Relaxed surfaces of Zn3P2 (P42/nmc)

Miller indices refer to the conventional cell with roughly a = 8.1 Å, c = 11.4 Å. A slab's termination, or an adsorbate's site, needn't be the most stable one. Unless it was free, the lattice is the bulk crystal's, which may come from another functional.

A (101) slab (32 P and 48 Zn atoms), relaxed in r2SCAN:
80
Lattice="8.0305 0 0 0 13.8914 0 0 0 25.7338" pbc="T T F"
Zn 0 2.223 7.283
Zn 1.934 12.67 7.54
Zn 6.096 12.67 7.54
Zn 4.015 9.168 7.64
Zn 1.964 5.862 7.696
Zn 6.066 5.862 7.696
Zn 0 9.301 7.716
P 0 13.878 7.673
P 4.015 6.861 7.833
P 4.015 13.844 7.834
P 1.912 3.471 7.865
P 6.118 3.471 7.865
P 0 6.987 7.899
P 2.059 10.39 7.853
P 5.971 10.39 7.853
Zn 4.015 4.241 8.833
Zn 2.556 1.488 8.997
Zn 5.474 1.488 8.997
Zn 4.015 11.837 9.108
Zn 0 4.167 9.155
Zn 4.015 7.262 10.149
Zn 0 13.742 10.059
Zn 0 7.279 10.243
Zn 1.74 10.265 10.217
Zn 6.29 10.265 10.217
P 0 11.625 11.092
P 1.955 1.096 11.239
P 6.075 1.096 11.239
P 4.015 4.576 11.173
P 2.049 8.094 11.229
P 5.981 8.094 11.229
P 0 4.689 11.402
P 4.015 11.472 11.364
Zn 0 2.349 11.783
Zn 4.015 2.283 11.777
Zn 2.068 5.649 11.836
Zn 5.962 5.649 11.836
Zn 2.237 12.798 12.128
Zn 5.794 12.798 12.128
Zn 4.015 9.357 12.31
Zn 0 11.445 13.423
Zn 1.779 8.004 13.606
Zn 6.252 8.004 13.606
Zn 1.947 1.262 13.898
Zn 6.083 1.262 13.898
Zn 0 4.627 13.956
Zn 4.015 4.561 13.951
P 4.015 2.221 14.332
P 0 9.329 14.37
P 2.06 5.814 14.495
P 5.97 5.814 14.495
P 1.966 12.708 14.505
P 6.065 12.708 14.505
P 0 2.334 14.561
P 4.015 9.176 14.642
Zn 2.275 10.537 15.517
Zn 5.756 10.537 15.517
Zn 4.015 13.522 15.491
Zn 0 13.54 15.585
Zn 4.015 7.06 15.675
Zn 4.015 2.743 16.579
Zn 0 8.964 16.626
Zn 1.459 5.423 16.737
Zn 6.571 5.423 16.737
Zn 0 2.669 16.9
P 4.015 13.814 17.835
P 0 0.05 17.901
P 2.103 3.439 17.868
P 5.927 3.439 17.868
P 0 6.957 17.9
P 1.956 10.411 17.881
P 6.075 10.411 17.881
Zn 2.051 1.049 18.038
Zn 5.979 1.049 18.038
Zn 4.015 11.501 18.018
P 4.015 6.924 18.061
Zn 0 11.634 18.094
Zn 2.081 8.132 18.194
Zn 5.949 8.132 18.194
Zn 4.015 4.687 18.451

A (101) slab (32 P and 48 Zn atoms), relaxed in r2SCAN with the first 38 atoms held:
80
Lattice="8.0305 0 0 0 13.8914 0 0 0 25.711" pbc="T T F"
Zn 1.738 7.988 10.33
Zn 6.292 7.988 10.33
Zn 1.985 1.343 10.543
Zn 6.046 1.343 10.543
Zn 0 4.623 10.737
Zn 4.015 4.551 10.686
P 0 2.321 11.236
P 4.015 2.254 11.189
P 2.037 5.785 11.193
P 5.993 5.785 11.193
P 0 9.28 11.246
P 4.015 9.267 11.236
P 1.978 12.73 11.193
P 6.053 12.73 11.193
Zn 4.015 13.545 12.138
Zn 4.015 7.141 12.162
Zn 2.278 10.564 12.155
Zn 5.753 10.564 12.155
Zn 0 13.617 12.188
Zn 4.015 2.542 13.523
Zn 0 9.018 13.549
Zn 0 2.614 13.573
Zn 1.738 5.595 13.556
Zn 6.293 5.595 13.556
P 0 0.013 14.522
P 2.037 3.429 14.518
P 5.993 3.429 14.518
P 0 6.893 14.475
P 4.015 6.879 14.465
P 1.978 10.375 14.518
P 6.053 10.375 14.518
P 4.015 13.838 14.475
Zn 4.015 11.536 14.974
Zn 0 11.608 15.025
Zn 2.031 0.925 15.168
Zn 6 0.925 15.168
Zn 2.277 8.171 15.381
Zn 5.753 8.171 15.381
Zn 0 13.818 7.398
Zn 4.015 6.89 7.548
Zn 1.912 10.339 7.514
Zn 6.118 10.339 7.514
Zn 4.015 2.213 7.637
P 4.015 11.509 7.638
Zn 0 6.988 7.708
P 0 4.628 7.845
P 4.015 4.558 7.816
P 0 11.558 7.754
P 2.042 8.071 7.906
P 5.988 8.071 7.906
P 1.981 1.11 7.987
P 6.049 1.11 7.987
Zn 0 2.372 8.526
Zn 2.024 4.942 8.88
Zn 6.006 4.942 8.88
Zn 2.541 12.92 8.917
Zn 5.49 12.92 8.917
Zn 4.015 9.564 8.989
Zn 0 11.398 10.155
Zn 4.015 4.761 15.556
Zn 0 6.595 16.722
Zn 1.475 3.239 16.794
Zn 6.556 3.239 16.794
Zn 1.991 11.218 16.831
Zn 6.039 11.218 16.831
Zn 4.015 13.787 17.185
P 2.034 1.158 17.724
P 5.996 1.158 17.724
P 1.973 8.088 17.805
P 6.058 8.088 17.805
P 4.015 11.532 17.866
P 0 11.601 17.895
P 4.015 4.602 17.957
Zn 4.015 9.171 18.003
Zn 0 0.055 18.074
P 0 4.65 18.073
Zn 2.103 5.82 18.197
Zn 5.928 5.82 18.197
Zn 0 9.269 18.163
Zn 4.015 2.341 18.313

A (100) slab (32 P and 48 Zn atoms), relaxed in r2SCAN:
80
Lattice="8.0305 0 0 0 11.335 0 0 0 30.0606" pbc="T T F"
P 2.143 11.294 6.883
P 5.887 11.294 6.883
Zn 4.015 1.391 7.046
Zn 0 10.418 7.232
Zn 4.015 10.07 7.592
P 4.015 2.993 8.709
P 0 8.614 8.8
Zn 1.542 0.981 8.872
Zn 6.489 0.981 8.872
P 0 2.894 8.967
P 4.015 8.364 9.127
Zn 2.067 4.012 9.314
Zn 5.963 4.012 9.314
Zn 1.909 7.557 9.402
Zn 6.122 7.557 9.402
Zn 0 10.138 10.605
Zn 4.015 10.119 10.69
Zn 4.015 1.76 10.756
P 1.976 5.649 10.976
P 6.054 5.649 10.976
P 2.034 0.088 11.055
P 5.997 0.088 11.055
Zn 0 3.732 11.15
Zn 4.015 6.854 11.337
Zn 0 6.786 11.496
P 4.015 2.852 12.842
P 0 8.598 12.95
Zn 2.051 9.685 12.857
Zn 5.98 9.685 12.857
Zn 1.749 1.282 13.078
Zn 6.282 1.282 13.078
Zn 2.298 4.449 13.071
Zn 5.732 4.449 13.071
P 4.015 8.469 13.064
P 0 2.842 13.248
Zn 4.015 1.603 14.832
Zn 0 7.068 14.782
Zn 4.015 6.946 14.88
P 1.956 5.722 15.025
P 6.074 5.722 15.025
P 2.059 11.28 15.036
P 5.971 11.28 15.036
Zn 0 4.064 15.228
Zn 0 10.056 15.181
Zn 4.015 9.934 15.279
P 4.015 2.825 16.812
Zn 1.717 1.218 16.99
Zn 6.313 1.218 16.99
Zn 2.266 4.385 16.983
Zn 5.764 4.385 16.983
P 0 8.534 16.996
P 4.015 8.404 17.111
P 0 2.815 17.219
Zn 1.964 7.318 17.203
Zn 6.066 7.318 17.203
Zn 4.015 10.216 18.564
Zn 0 10.148 18.723
Zn 4.015 1.936 18.911
P 1.982 5.579 19.006
P 6.049 5.579 19.006
P 2.039 0.018 19.084
P 5.992 0.018 19.084
Zn 0 3.908 19.304
Zn 0 6.883 19.371
Zn 4.015 6.865 19.455
Zn 1.948 1.655 20.747
Zn 6.082 1.655 20.747
Zn 2.106 9.445 20.659
Zn 5.924 9.445 20.659
P 0 8.638 20.934
P 4.015 2.773 21.094
Zn 2.473 4.686 21.189
Zn 5.557 4.686 21.189
P 4.015 8.388 21.261
P 0 2.674 21.352
Zn 0 6.932 22.468
Zn 4.015 6.584 22.829
Zn 0 4.276 23.014
P 1.872 5.708 23.178
P 6.158 5.708 23.178

A (201) slab (48 P and 72 Zn atoms), relaxed in r2SCAN with the first 52 atoms held:
120
Lattice="8.0305 0 0 0 24.0504 0 0 0 27.5462" pbc="T T F"
Zn 4.015 8.897 11.513
Zn 1.985 14.917 11.491
Zn 6.046 14.917 11.491
Zn 4.015 20.937 11.47
P 0 4.038 11.897
P 4.015 3.961 11.87
P 0 16.047 11.892
P 4.015 15.97 11.864
Zn 0 11.111 12.249
Zn 2.031 5.091 12.27
Zn 6 5.091 12.27
Zn 0 23.121 12.292
P 1.978 12.685 12.799
P 6.053 12.685 12.799
P 1.978 0.64 12.855
P 6.053 0.64 12.855
Zn 4.015 1.882 12.977
Zn 0 1.964 13.007
Zn 1.738 19.83 13.231
Zn 6.293 19.83 13.231
Zn 1.738 7.887 13.261
Zn 6.292 7.887 13.261
Zn 4.015 13.727 13.486
Zn 0 13.81 13.515
P 0 9.38 13.789
P 4.015 9.364 13.784
P 0 21.328 13.762
P 4.015 21.312 13.757
Zn 4.015 16.883 14.031
Zn 0 16.966 14.06
Zn 2.278 10.863 14.315
Zn 5.753 10.863 14.315
Zn 2.277 22.805 14.285
Zn 5.753 22.805 14.285
Zn 4.015 4.677 14.54
Zn 0 4.76 14.569
P 2.037 6.002 14.691
P 5.993 6.002 14.691
P 2.037 18.007 14.747
P 5.993 18.007 14.747
Zn 1.985 1.551 15.276
Zn 6.046 1.551 15.276
Zn 4.015 7.571 15.254
Zn 4.015 19.581 15.298
P 4.015 2.604 15.649
P 0 2.681 15.676
P 4.015 14.645 15.655
P 0 14.722 15.682
Zn 0 21.796 16.033
Zn 0 9.755 16.077
Zn 2.031 15.776 16.055
Zn 6 15.776 16.055
Zn 0 7.649 7.129
P 2.134 8.629 7.061
P 5.897 8.629 7.061
Zn 4.015 7.236 7.304
Zn 4.015 9.865 7.779
P 0 5.417 7.969
Zn 1.913 4.198 8.147
Zn 6.117 4.198 8.147
P 4.015 5.102 8.153
Zn 0 0.578 8.852
P 1.936 1.909 8.865
P 6.094 1.909 8.865
Zn 1.528 8.925 9.285
Zn 6.502 8.925 9.285
Zn 4.015 3.013 9.666
P 4.015 22.637 9.765
Zn 0 2.985 9.858
P 4.015 10.728 9.923
P 0 10.814 9.876
P 0 22.64 9.942
Zn 1.929 21.446 9.985
Zn 6.101 21.446 9.985
Zn 0 6.212 10.195
Zn 4.015 6.229 10.215
Zn 2.559 0.382 10.561
Zn 5.471 0.382 10.561
Zn 2.077 11.617 10.688
Zn 5.954 11.617 10.688
P 2.04 19.307 10.896
P 5.99 19.307 10.896
P 2.03 7.323 10.995
P 6 7.323 10.995
Zn 4.015 18.105 10.997
Zn 0 18.211 11.015
Zn 4.015 12.481 16.531
Zn 0 12.587 16.549
P 1.985 23.369 16.551
P 6.046 23.369 16.551
P 1.975 11.385 16.65
P 6.056 11.385 16.65
Zn 1.939 19.075 16.858
Zn 6.092 19.075 16.858
Zn 1.456 6.26 16.985
Zn 6.574 6.26 16.985
Zn 0 0.413 17.331
Zn 4.015 0.43 17.351
P 4.015 8.052 17.604
Zn 2.086 9.246 17.562
Zn 5.944 9.246 17.562
P 0 19.964 17.623
Zn 4.015 3.657 17.688
P 4.015 19.878 17.67
P 0 8.056 17.781
Zn 0 3.628 17.88
Zn 2.487 21.767 18.261
Zn 5.544 21.767 18.261
P 2.079 4.733 18.681
P 5.952 4.733 18.681
Zn 4.015 6.064 18.694
P 0 1.54 19.393
Zn 2.102 2.444 19.399
Zn 5.929 2.444 19.399
P 4.015 1.225 19.577
Zn 0 20.827 19.767
Zn 0 23.457 20.242
Zn 4.015 23.043 20.417
P 1.882 22.064 20.485
P 6.149 22.064 20.485
